Relaxed structures: AuLa on amorphous HfO2

The learned potential PET-MAD made the oxide and the electrode by melting and quenching. DFT then relaxed the atoms toward forces of 0.1 eV/Å.

A periodic stack of oxide and electrode (Au23Hf42La22O84), relaxed in r2SCAN:
171
Lattice="10.5 0 0 0 10.5 0 0 0 26.8807" pbc="T T T"
O 10.273 9.897 0.055
Hf 5.091 0.229 0.235
O 8.495 2.694 0.15
Hf 3.996 5.766 0.219
O 7.081 9.674 0.636
Hf 7.042 6.972 0.674
O 0.897 2.111 0.902
O 0.26 7.651 1.257
O 0.243 4.605 1.462
O 3.324 4.292 1.587
O 5.505 5.791 1.601
O 3.102 6.944 1.706
O 4.599 9.478 1.679
O 1.829 10.02 1.768
O 8.8 0.554 1.945
O 8.524 6.418 1.996
O 5.875 1.18 2.061
Hf 10.44 9.527 2.12
Hf 1.721 3.366 2.336
O 6.544 7.913 2.553
Hf 0.183 6.208 2.714
Hf 3.135 8.726 2.718
Hf 6.876 9.882 2.695
Hf 4.052 5.465 3.19
O 8.978 8.67 3.35
O 2.784 1.966 3.469
O 1.845 5.164 3.475
Hf 9.013 1.774 3.599
O 5.21 3.602 3.579
O 1.133 8.01 3.623
Hf 4.774 1.651 3.67
O 0.265 2.88 3.757
O 10.432 0.204 3.906
Hf 7.751 6.963 3.852
O 7.934 3.308 4.25
O 3.9 7.402 4.176
O 5.408 10.184 4.166
O 9.462 5.78 4.296
O 7.802 0.412 4.406
O 2.657 10.003 4.571
O 6.206 5.947 4.769
Hf 1.418 1.23 4.966
O 3.958 4.909 5.215
O 7.474 8.431 5.292
Hf 6.137 3.936 5.429
Hf 9.317 9.433 5.353
Hf 9.552 4.086 5.494
Hf 1.73 8.439 5.527
O 5.541 1.865 5.61
O 9.942 2.064 5.842
Hf 4.713 6.906 6.034
Hf 6.402 10.278 5.992
O 10.376 7.893 6.159
O 2.34 2.513 6.284
O 0.778 10.246 6.3
O 0.576 4.925 6.505
O 2.662 6.948 6.517
O 7.928 4.33 6.589
Hf 2.53 4.537 6.575
O 5.246 8.714 6.738
O 8.325 10.3 6.847
La 9.943 1.161 8.049
La 3.846 1.799 8.056
Au 4.923 5.047 8.119
La 0.337 6.643 8.269
Au 6.831 0.942 8.831
La 7.589 4.227 8.886
La 5.84 8.479 9.088
Au 2.567 4.356 9.5
Au 1.622 10.228 9.839
Au 10.252 3.989 10.041
Au 2.739 7.615 10.036
Au 8.502 6.775 10.301
La 5.37 1.678 11.219
La 9.062 9.645 11.218
La 4.757 5.621 11.254
La 1.55 2.186 11.591
Au 6.22 8.671 12
La 0.822 6.157 12.117
La 3.23 9.282 12.512
La 8.558 3.9 12.754
Au 8.435 7.176 13.154
Au 9.78 0.931 13.734
Au 3.641 1.389 13.91
Au 5.648 6.753 14.007
La 6.743 0.226 14.177
La 4.906 3.853 14.799
Au 0.509 5.683 15.06
La 9.973 8.695 15.322
Au 2.023 10.088 15.298
Au 7.778 2.782 15.458
La 1.025 2.785 15.74
La 3.302 7.204 15.758
La 7.94 5.849 15.969
Au 6.696 8.981 16.541
La 4.032 0.362 17.377
Au 3.47 4.127 17.376
La 8.517 0.758 17.82
Au 9.161 3.704 17.864
Au 6.281 3.837 17.972
Au 9.077 7.752 18.107
Au 0.597 9.87 18.294
La 0.977 5.694 18.392
Au 2.828 8.145 18.536
Au 1.454 1.977 18.562
La 5.824 6.907 18.846
O 4.957 1.223 19.579
Hf 3.983 2.985 19.962
O 8.095 0.172 20.052
O 5.837 8.822 20.369
O 0.065 5.105 20.515
O 2.673 4.535 20.626
O 7.329 6.599 20.704
Hf 6.172 0.193 20.804
Hf 0.962 3.284 20.928
O 4.743 6.591 20.887
Hf 9.898 10.376 20.988
O 2.711 2.045 21.389
O 10.117 1.856 21.454
O 5.078 3.89 21.514
Hf 9.058 6.015 21.483
O 1.361 9.918 21.591
O 9.697 8.346 21.766
Hf 6.149 7.631 22.004
O 6.913 1.549 22.12
O 8.388 4.224 22.06
Hf 3.728 5.465 22.102
O 4.753 0.206 22.41
Hf 2.822 0.427 22.625
Hf 6.677 3.445 22.65
O 2.023 6.395 22.683
Hf 1.08 8.147 22.653
O 6.932 9.44 22.758
O 9.489 0.122 23.045
O 0.785 3.471 22.974
O 7.79 7.016 23.198
O 10.124 6.143 23.268
O 4.761 7.051 23.423
O 2.776 8.97 23.428
Hf 9.704 2.162 23.547
O 3.226 4.4 23.811
Hf 8.659 8.851 23.846
Hf 6.309 0.616 23.996
O 5.238 2.425 24.114
O 6.843 4.697 24.25
Hf 1.199 5.053 24.19
O 7.778 2.292 24.252
O 2.379 1.223 24.421
O 0.179 8.521 24.401
O 9.625 3.984 24.763
Hf 8.557 5.844 24.763
Hf 3.94 8.162 24.923
O 7.894 10.232 25.028
Hf 3.526 2.897 25.118
O 5.018 9.895 25.201
O 10.337 1.527 25.45
O 2.583 6.678 25.665
O 8.374 7.623 25.716
O 1.735 3.743 25.778
O 0.082 5.928 25.821
Hf 6.799 3.467 25.873
O 2.339 9.214 26.096
O 6.454 1.427 26.229
O 4.841 4.034 26.248
Hf 0.792 7.811 26.226
O 5.223 7.217 26.319
Hf 1.551 0.596 26.419
Hf 10.334 3.556 26.643
O 7.619 5.226 26.579
Hf 8.469 0.647 26.729
O 3.469 1.405 26.763

A periodic stack of oxide and electrode (Au23Hf42La22O84), relaxed in r2SCAN:
171
Lattice="10.5 0 0 0 10.5 0 0 0 25.9821" pbc="T T T"
O 0.675 0.715 0.138
O 6.496 9.156 0.108
Hf 6.639 0.768 0.237
Hf 5.311 3.438 0.234
O 9.312 8.161 0.244
O 4.435 1.194 0.315
O 8.562 1.245 0.291
Hf 2.454 7.346 0.767
O 3.724 8.945 0.754
O 0.947 5.782 0.973
Hf 9.988 1.728 1.511
O 6.312 2.241 1.615
O 3.746 3.342 1.668
O 6.876 7.029 1.718
Hf 5.392 8.436 1.714
O 4.016 6.678 1.89
O 2.62 0.5 2.035
O 9.098 3.67 1.992
O 1.403 8.447 2.048
O 6.006 4.515 2.213
Hf 9.854 8.479 2.185
O 5.75 10.419 2.229
Hf 4.295 1.549 2.497
Hf 0.041 4.928 2.702
O 9.325 6.564 2.693
O 0.016 0.081 2.794
Hf 4.187 4.922 2.921
O 8.386 1.349 3.034
Hf 7.381 3.247 3.122
O 8.155 8.952 3.094
O 0.593 2.846 3.373
O 2.057 5.271 3.464
Hf 1.874 9.82 3.574
Hf 7.392 6.918 3.767
O 5.814 8.492 3.891
Hf 6.994 10.453 3.95
O 5.927 1.922 4.067
O 3.642 3.081 4.17
O 7.867 4.98 4.187
O 0.31 8.151 4.195
O 3.633 0.289 4.392
O 5.35 5.838 4.409
O 2.941 8.18 4.462
Hf 9.951 1.405 4.588
O 0.087 5.108 4.903
Hf 1.636 6.717 5.047
Hf 1.743 3.592 5.057
O 8.373 2.708 5.171
O 0.803 10.448 5.262
O 8.57 10.419 5.319
O 8.237 7.54 5.52
Hf 4.469 9.039 5.547
Hf 4.579 1.874 5.7
O 5.869 0.065 5.797
Hf 9.767 8.793 5.873
Hf 8.806 4.473 5.995
O 2.877 5.315 6.063
O 2.719 2.357 6.434
Hf 5.126 5.484 6.351
O 5.204 3.493 6.686
O 0.711 7.406 6.654
O 5.136 7.532 6.753
O 7.13 5.349 6.928
O 3.22 9.469 7.017
La 7.832 1.145 7.349
La 1.558 0.588 7.485
Au 10.278 3.45 8.075
La 7.178 7.592 8.193
La 3.086 3.756 8.519
Au 9.57 9.499 8.618
La 10.486 6.451 8.681
La 3.482 7.948 8.786
Au 5.19 1.276 9.127
La 6.974 3.903 9.087
Au 0.078 1.336 9.987
Au 5.52 9.214 10.514
Au 8.334 6.076 10.887
Au 1.941 6.244 10.934
La 7.871 0.542 11.257
La 2.919 1.018 11.273
La 5.311 6.159 11.483
La 0.056 3.873 11.631
La 0.106 8.803 11.554
Au 3.108 3.905 11.882
Au 3.163 8.52 12.035
Au 5.653 2.448 12.065
Au 7.35 8.294 12.608
Au 9.279 6.304 13.55
Au 10.11 1.391 13.615
La 5.18 10.159 13.831
Au 1.829 10.08 14.049
Au 4.958 4.389 14.123
La 7.811 3.464 14.207
La 1.717 6.754 14.318
La 2.621 2.585 14.727
La 9.18 9.194 14.829
Au 0.058 4.193 15.361
La 6.302 6.713 15.353
Au 3.648 8.126 16.341
Au 3.418 5.306 16.355
Au 7.371 1.33 16.455
Au 6.238 9.373 16.537
Au 3.092 0.296 16.762
La 0.098 1.413 16.93
Au 0.813 8.701 16.924
Au 8.514 5.109 17.166
La 5.639 3.716 17.674
La 1.12 4.987 18.363
La 8.599 7.917 18.368
O 9.467 1.726 18.86
O 1.536 2.562 19.055
O 4.829 2.111 19.161
O 7.228 9.698 19.306
Hf 3.06 1.182 19.391
Hf 7.644 1.196 19.456
O 7.198 3.241 19.778
O 5.032 4.736 19.884
Hf 8.385 4.852 19.922
O 4.815 7.554 19.963
O 10.444 7.018 20.11
O 1.101 0.207 20.229
O 7.63 6.717 20.173
O 3.761 10.092 20.279
O 10.232 4.146 20.419
Hf 5.514 9.31 20.352
Hf 0.17 2.023 20.527
O 2.163 5.222 20.463
Hf 3.921 6.095 20.911
Hf 5.298 3.051 21.003
Hf 0.636 8.894 21.013
O 6.319 0.996 21.136
O 8.886 1.145 21.179
O 3.49 2.191 21.41
O 2.009 7.473 21.586
Hf 0.571 5.78 21.667
O 9.394 8.548 22.02
Hf 7.797 7.269 22.083
O 6.319 8.75 22.131
O 8.966 5.473 22.193
O 4.213 4.517 22.316
O 0.876 2.208 22.437
O 6.631 3.087 22.613
Hf 7.663 1.281 22.811
O 4.196 7.156 22.811
O 6.54 5.863 22.917
O 1.076 9.457 22.914
Hf 2.746 3.014 23.086
O 1.418 4.597 23.256
O 8.959 2.737 23.587
Hf 2.443 8.035 23.565
Hf 7.805 4.385 23.686
O 0.407 6.911 23.655
O 9.316 0.171 23.856
O 6.478 0.287 24.123
Hf 4.733 5.612 24.069
O 7.952 7.99 24.087
Hf 5.677 8.923 24.091
Hf 9.954 8.788 24.189
O 3.772 9.502 24.172
Hf 0.137 1.696 24.317
O 2.314 1.527 24.385
O 3.983 3.775 24.69
O 2.803 6.396 24.935
Hf 0.518 5.215 25.042
O 8.983 5.496 25.093
O 5.581 7.161 25.177
O 6.461 4.824 25.258
O 1.486 8.721 25.335
O 0.254 3.307 25.599
Hf 7.593 6.914 25.809
Hf 2.692 0.139 25.868

A periodic stack of oxide and electrode (Au23Hf42La22O84), relaxed in r2SCAN:
171
Lattice="10.5 0 0 0 10.5 0 0 0 25.8709" pbc="T T T"
O 6.557 1.071 0.116
O 1.346 0.644 0.153
Hf 1.046 4.259 0.377
Hf 6.15 9.686 0.76
O 9.787 5.959 0.946
Hf 0.478 7.829 0.909
O 1.921 6.178 1.01
O 7.219 5.495 1.099
O 8.239 2.673 1.158
O 4.21 0.067 1.326
O 4.493 6.23 1.272
O 4.802 2.774 1.358
O 10.045 9.625 1.431
Hf 10.292 1.203 1.483
O 7.619 8.085 1.549
O 2.252 8.897 1.548
O 2.52 3.84 1.815
O 10.454 3.407 1.908
Hf 6.504 1.941 2.053
Hf 8.677 4.493 2.212
O 7.299 0.017 2.31
Hf 6.137 6.806 2.299
O 5.327 8.648 2.509
O 1.499 1.171 2.62
Hf 3.159 5.496 2.724
Hf 3.543 9.482 2.949
O 10.444 7.733 2.993
Hf 8.813 9.286 2.999
Hf 3.345 2.213 3.052
O 7.056 3.466 3.306
O 9.606 0.655 3.431
O 5.182 1.2 3.436
O 7.363 5.979 3.642
O 4.099 3.959 3.896
O 4.891 6.247 3.87
O 2.987 7.772 3.899
O 9.432 4.877 4.054
O 1.697 5.556 4.075
O 3.018 0.325 4.439
Hf 0.801 0.933 4.601
O 1.892 2.812 4.559
Hf 5.985 4.622 4.685
Hf 1.087 7.561 4.668
O 8.495 8.381 4.82
Hf 0.506 4.23 5.075
O 0.827 9.497 5.16
Hf 8.475 6.399 5.322
Hf 5.023 0.888 5.382
O 9.915 2.432 5.678
Hf 4.383 7.254 5.687
O 4.839 9.266 5.711
O 5.712 2.875 5.802
O 7.09 0.707 5.868
O 10.484 6.269 5.898
Hf 3.491 3.309 5.992
O 7.601 4.589 6.036
O 6.481 6.944 5.997
Hf 7.852 2.515 6.317
O 4.528 5.182 6.265
O 2.426 7.451 6.388
O 1.607 4.118 6.8
La 7.158 9.102 6.908
O 3.84 1.512 7.028
La 2.56 9.859 7.057
La 0.569 2.1 8.022
La 6.353 5.503 8.134
La 1.326 6.148 8.065
Au 8.889 7.414 8.828
Au 4.739 8.394 8.945
Au 8.075 2.808 8.973
La 5.152 1.824 9.197
Au 0.195 9.675 9.155
Au 2.541 3.464 9.908
Au 0.885 7.407 10.88
La 9.059 5.316 11.023
La 3.817 6.309 11.017
Au 6.165 4.287 11.059
La 2.713 9.911 11.138
La 10.245 1.887 11.225
La 7.037 8.859 11.164
Au 6.925 1.404 11.606
Au 10.108 9.557 12.179
Au 1.318 4.934 12.277
La 3.562 2.838 12.644
Au 8.433 3.376 13.296
Au 4.521 8.059 13.319
Au 1.539 0.853 13.834
Au 8.649 7.684 13.785
La 6.403 5.733 13.947
La 1.18 7.661 14.234
La 8.287 0.324 14.269
Au 5.985 2.405 14.281
Au 3.362 5.476 14.431
La 0.38 3.631 14.892
La 4.176 10.353 15.059
Au 6.862 8.503 15.867
Au 7.4 4.086 16.208
Au 9.784 9.41 16.516
La 4.33 3.38 16.597
Au 8.951 1.906 16.783
Au 1.805 5.111 17.018
La 4.39 7.169 17.038
Au 1.977 8.756 17.092
La 9.151 6.519 17.414
La 1.292 1.139 17.742
Au 4.258 0.166 18.033
La 7.649 10.354 18.768
Hf 7.293 3.944 18.878
O 5.012 3.884 19.046
O 9.209 4.366 19.188
O 0.405 6.505 19.159
O 6.952 5.918 19.438
O 4.341 7.043 19.479
O 6.825 2.06 19.576
Hf 0.732 8.418 19.589
O 0.923 2.594 19.672
Hf 0.581 4.564 19.662
O 9.069 8.334 19.666
O 0.558 10.409 19.696
Hf 4.686 1.977 19.891
O 6.364 8.836 20.126
Hf 4.352 8.923 20.154
Hf 4.972 5.404 20.496
Hf 7.666 7.395 20.742
O 8.974 1.318 20.788
O 2.359 8.518 20.828
O 3.065 1.182 20.925
Hf 0.43 1.273 21.093
O 6.394 3.945 21.424
O 3.379 4.795 21.396
O 5.588 1.117 21.556
Hf 7.404 2.036 21.732
O 0.766 4.867 21.698
O 8.54 5.899 21.849
O 5.942 6.553 21.956
O 4.463 9.301 22.313
O 0.399 7.758 22.537
O 1.298 2.435 22.628
O 7.657 8.507 22.565
Hf 3.936 0.876 22.716
O 10.322 0.193 22.882
Hf 2.259 8.41 22.87
Hf 10.231 5.972 22.99
O 4.028 2.845 23.12
O 8.342 3.242 23.065
Hf 2.43 4.131 23.052
Hf 7.102 4.956 23.138
O 7.59 0.814 23.416
O 3.683 7.119 23.417
Hf 5.744 8.065 23.484
O 2.304 10.307 23.585
Hf 8.805 9.68 23.843
Hf 0.677 1.49 24.329
O 1.177 5.335 24.319
O 8.753 5.479 24.338
O 6.382 6.422 24.494
O 6.343 3.512 24.616
O 4.188 0.928 24.783
O 3.747 4.835 24.766
Hf 8.023 2.256 24.932
O 7.11 8.908 24.979
O 2.168 2.939 25.065
O 9.65 8.094 25.112
O 1.923 8.159 25.058
Hf 4.462 2.943 25.216
O 10.111 2.972 25.198
O 9.355 0.63 25.302
Hf 3.432 6.68 25.436
O 4.623 8.542 25.399
Hf 8.096 6.826 25.666
Hf 2.95 9.982 25.693

A periodic stack of oxide and electrode (Au23Hf42La22O84), relaxed in r2SCAN:
171
Lattice="10.5 0 0 0 10.5 0 0 0 26.309" pbc="T T T"
O 8.826 0.064 0.042
O 8.313 8.143 0.081
O 4.051 0.131 0.237
Hf 4.972 4.208 0.202
Hf 2.441 1.474 0.458
Hf 2.763 6.898 0.506
Hf 6.753 6.895 0.664
O 0.547 0.799 0.838
O 8.64 5.779 0.991
O 8.359 2.611 1.071
O 6.512 10.047 1.073
O 4.802 7.567 1.175
O 1.074 5.998 1.299
O 3.555 5.255 1.48
O 10.425 8.926 1.547
O 2.484 8.534 1.637
Hf 6.62 1.657 1.696
O 6.287 5.168 1.811
Hf 8.487 9.317 1.932
Hf 4.421 9.482 1.859
O 2.198 2.784 2.011
O 4.947 2.989 2.028
Hf 8.417 4.305 2.277
O 2.768 0.375 2.552
O 7.362 7.746 2.556
O 10.254 3.546 2.676
Hf 1.789 4.668 2.691
O 8.087 0.514 2.899
Hf 1.161 9.639 3.01
O 5.274 0.666 3.056
O 7.182 2.97 3.261
Hf 4.761 4.943 3.292
Hf 3.634 2.182 3.483
O 4.505 8.715 3.761
O 9.659 9.027 3.97
O 0.39 0.733 4.142
O 8.21 5.345 4.119
O 2.968 5.843 4.108
Hf 0.187 2.676 4.427
O 0.459 5.091 4.416
Hf 7.268 7.24 4.466
O 2.158 3.174 4.638
O 1.748 8.524 4.663
O 5.062 3.63 4.806
Hf 8.619 0.16 4.894
O 5.493 6.47 4.933
O 7.093 9.182 4.91
Hf 5.306 10.24 4.931
Hf 6.953 2.97 5.218
Hf 3.601 7.618 5.244
O 3.845 1.103 5.276
O 8.923 2.182 5.271
O 6.73 1.059 5.646
Hf 9.44 5.346 5.847
Hf 1.997 4.842 5.899
O 8.781 7.249 5.881
Hf 0.075 8.368 5.931
O 4.322 9.149 6.325
O 0.158 3.704 6.404
O 0.697 6.447 6.497
O 7.712 4.292 6.561
O 9.318 9.85 6.597
O 3.358 6.184 6.716
La 3.349 0.746 7.482
La 5.445 5.223 7.545
La 9.385 3.068 8.345
Au 2.219 3.469 8.469
Au 1.176 9.4 8.492
La 1.567 6.52 8.807
Au 5.588 8.09 8.794
La 8.614 8.979 8.829
Au 5.703 0.789 9.534
Au 9.095 5.855 9.467
Au 6.644 3.644 10.024
Au 8.293 1.385 10.595
La 3.527 9.5 10.737
Au 0.833 4.096 10.899
La 3.902 3.05 11.018
La 5.92 6.398 11.14
Au 0.423 8.643 11.199
La 0.691 1.107 11.306
Au 8.68 7.36 12.206
La 8.758 4.258 12.444
La 1.813 6.451 12.615
La 7.013 9.959 12.553
Au 3.455 0.842 13.181
Au 4.523 8.148 13.301
Au 4.373 5.04 13.687
Au 9.22 1.445 13.752
La 5.725 2.494 14.53
La 0.053 9.182 14.57
La 1.606 3.299 14.67
La 7.054 6.903 14.948
Au 10.356 6.03 14.971
Au 2.752 7.085 15.311
Au 8.208 4.212 15.583
Au 7.531 9.898 15.562
La 4.037 9.858 15.895
La 9.148 1.685 16.802
Au 3.408 4.675 16.767
Au 1.192 0.035 17.241
Au 4.972 7.154 17.186
Au 6.001 1.199 17.346
Au 8.849 6.035 17.655
La 1.44 7.179 18.027
La 6.017 4.439 18.135
La 3.099 2.103 18.503
La 7.376 8.63 18.617
O 8.762 1.027 19.007
O 10.233 8.424 19.547
Hf 10.255 10.399 19.688
O 7.249 3.503 20.017
O 2.914 7.462 19.983
Hf 6.988 1.539 20.137
O 1.013 5.521 20.127
O 4.991 1.844 20.2
O 5.212 5.282 20.414
O 5.588 8.887 20.445
O 2.785 3.442 20.526
Hf 9.957 6.74 20.703
O 7.887 7.188 20.725
Hf 3.192 5.541 20.763
O 8.069 10.086 20.908
O 2.924 0.173 21.047
Hf 7.068 5.182 21.304
Hf 3.719 8.794 21.277
Hf 0.589 3.729 21.468
O 9.223 4.988 21.528
O 0.122 0.083 21.648
Hf 3.714 2 21.717
O 9.565 2.507 22.024
Hf 6.89 8.569 21.955
O 6.873 1.402 22.224
O 0.36 7.35 22.289
O 3.675 6.799 22.392
O 2.077 4.996 22.511
Hf 8.866 0.702 22.646
O 1.77 2.364 22.644
O 6.471 6.655 22.68
O 7.077 4.063 22.988
O 2.372 8.943 22.962
O 5.067 8.864 22.968
Hf 1.558 0.294 23.109
O 4.5 3.129 23.19
O 3.566 0.769 23.446
Hf 1.808 6.944 23.532
O 7.989 9.443 23.483
Hf 9.054 4.13 23.606
Hf 6.229 2.349 23.963
Hf 5.086 6.698 24.117
O 10.272 0.293 24.215
O 9.166 6.027 24.176
O 8.374 2.06 24.344
Hf 2.424 3.75 24.29
O 5.872 0.422 24.631
Hf 4.07 9.77 24.622
O 3.951 5.166 24.866
O 1.502 5.46 25.046
O 3.383 7.72 24.991
O 2.025 10.258 25.207
O 1.201 2.435 25.342
O 0.714 7.757 25.327
O 5.932 8.186 25.293
Hf 7.259 9.674 25.342
O 6.234 5.612 25.53
O 9.729 4.003 25.552
O 3.535 2.916 25.842
Hf 10.097 6.013 25.893
Hf 0.232 9.611 25.914
Hf 9.727 2.025 25.981
O 6.19 2.676 26.024

A periodic stack of oxide and electrode (Au23Hf42La22O84), relaxed in r2SCAN:
171
Lattice="10.5 0 0 0 10.5 0 0 0 26.7713" pbc="T T T"
Hf 3.886 10.02 0.047
Hf 0.991 1.11 0.229
Hf 2.421 4.313 0.38
O 7.976 4.944 0.585
Hf 0.114 8.394 0.61
Hf 8.065 0.919 0.692
O 9.707 2.219 0.785
O 9.871 10.233 0.813
O 6.293 1.914 1.134
O 0.338 4.733 1.134
O 1.97 9.977 1.083
O 1.701 7.56 1.631
O 4.43 9.205 1.822
O 1.659 2.305 1.888
O 7.037 7.045 1.906
O 5.802 4.427 1.95
O 2.68 5.212 2.109
O 7.344 9.932 2.099
O 9.79 7.467 2.237
Hf 10.271 3.249 2.554
O 8.117 3.062 2.735
Hf 7.567 5.187 2.744
O 4.242 1.172 2.85
Hf 1.053 6.052 2.92
Hf 2.615 8.954 2.906
Hf 5.648 2.723 3
Hf 8.233 8.324 3.163
Hf 5.59 10.106 3.301
O 9.592 5.039 3.37
Hf 2.536 2.087 3.73
O 1.776 0.069 3.766
O 9.894 1.625 3.76
O 1.281 3.776 3.943
O 6.511 1.258 4.165
O 1.74 7.581 4.181
O 4.15 3.255 4.308
O 7.839 6.608 4.281
O 4.176 9.082 4.35
O 9.539 9.287 4.367
O 6.721 4.014 4.511
Hf 8.207 2.256 4.7
O 6.739 9.023 4.726
Hf 0.22 0.298 5.107
O 0.618 5.721 5.514
O 1.608 1.859 5.63
Hf 9.069 5.634 5.574
O 9.386 3.562 5.759
Hf 5.094 4.322 5.897
O 8.759 0.755 6.056
Hf 5.059 8.289 6.087
Hf 1.243 3.833 6.21
O 5.101 6.261 6.159
Hf 8.279 9.179 6.22
Hf 1.107 7.629 6.278
O 9.402 7.489 6.465
O 3.125 4.295 6.583
O 0.814 9.602 6.59
O 3.053 7.953 6.718
O 5.928 3.376 7.392
O 4.818 9.841 7.364
La 8.365 2.947 7.967
La 2.669 10.095 8.131
La 3.248 6.055 8.352
Au 0.33 4.627 8.746
La 8.449 6.711 8.839
La 6.359 9.602 9.153
Au 1.022 7.539 9.37
La 5.077 3.291 9.641
Au 5.579 6.56 10.154
Au 8.24 4.171 10.691
Au 3.696 0.738 10.883
La 0.946 2.732 11.109
La 0.008 9.619 11.204
Au 7.857 7.846 11.482
Au 3.251 4.962 11.586
La 7.091 1.466 11.894
La 3.857 8.314 11.864
La 0.223 6.238 12.161
La 6.295 5.349 12.986
Au 9.344 3.72 13.261
Au 9.53 0.741 13.51
La 4.06 2.603 13.631
Au 5.346 10.321 14.094
Au 1.339 1.904 14.187
La 8.063 8.72 14.201
Au 3.523 6.797 14.47
Au 0.459 7.69 14.903
La 1.279 4.696 15.411
Au 8.507 5.596 15.375
La 2.571 9.722 15.418
La 7.933 2.434 15.664
Au 4.44 4.415 16.064
Au 9.742 10.143 16.251
La 5.9 7.117 16.588
Au 6.788 10.347 16.868
Au 1.188 1.579 17.091
Au 9.944 3.881 17.57
La 9.521 7.085 17.805
Au 6.626 4.21 17.872
Au 4.268 9.312 17.924
La 4.497 1.944 18.2
Au 1.291 9.345 18.206
Au 2.254 3.87 18.438
O 7.306 7.264 18.506
La 2.811 6.712 19.023
La 9.261 0.878 19.118
O 0.357 6.096 19.961
O 5.867 2.022 20.229
O 3.235 1.511 20.338
O 9.031 3.236 20.311
Hf 0.414 4.083 20.426
O 4.75 6.88 20.425
Hf 6.818 7.203 20.406
Hf 7.078 3.599 20.574
O 7.704 0.236 20.677
Hf 2.118 10.357 20.664
O 8.735 7.913 20.908
O 10.462 9.908 20.854
O 2.229 8.128 21.136
O 4.043 9.769 21.136
Hf 0.228 7.677 21.201
Hf 5.662 0.429 21.444
O 0.974 2.388 21.532
O 7.201 5.521 21.454
O 6.268 8.758 21.559
Hf 3.36 3.059 21.664
O 5.05 4.077 21.819
O 2.046 4.742 21.828
Hf 4.147 7.933 22.028
Hf 8.587 9.671 22.113
O 7.465 3.187 22.649
O 0.023 6.22 22.74
O 1.903 0.078 22.767
O 4.463 1.577 22.804
O 9.403 0.824 23.031
O 6.868 0.387 23.134
O 10.4 8.638 23.108
Hf 6.366 4.875 23.296
Hf 0.71 1.697 23.409
O 5.004 6.351 23.389
O 2.58 7.228 23.561
O 2.481 3.05 23.738
Hf 1.621 5.383 23.712
O 7.944 8.494 23.785
O 4.7 8.849 23.773
Hf 8.016 1.929 24.071
Hf 1.58 9.145 24.202
O 9.814 2.913 24.337
Hf 9.434 7.133 24.378
O 7.763 5.833 24.591
Hf 6.409 9.53 24.62
O 5.729 3.357 24.651
Hf 4.097 2.11 24.766
O 0.725 0.304 25.082
O 0.026 5.415 25.092
Hf 4.202 7.025 25.11
O 5.156 0.475 25.493
O 0.555 7.962 25.467
O 7.8 0.268 25.643
O 2.775 5.555 25.551
O 3.042 8.669 25.719
O 7.866 2.826 25.959
O 2.881 1.107 26.123
O 1.126 3.061 26.143
O 5.484 5.664 26.134
O 5.757 8.244 26.11
Hf 9.704 3.948 26.165
O 8.842 7.682 26.381
O 4.104 3.288 26.66
Hf 6.128 3.736 26.737
Hf 7.127 6.769 26.708
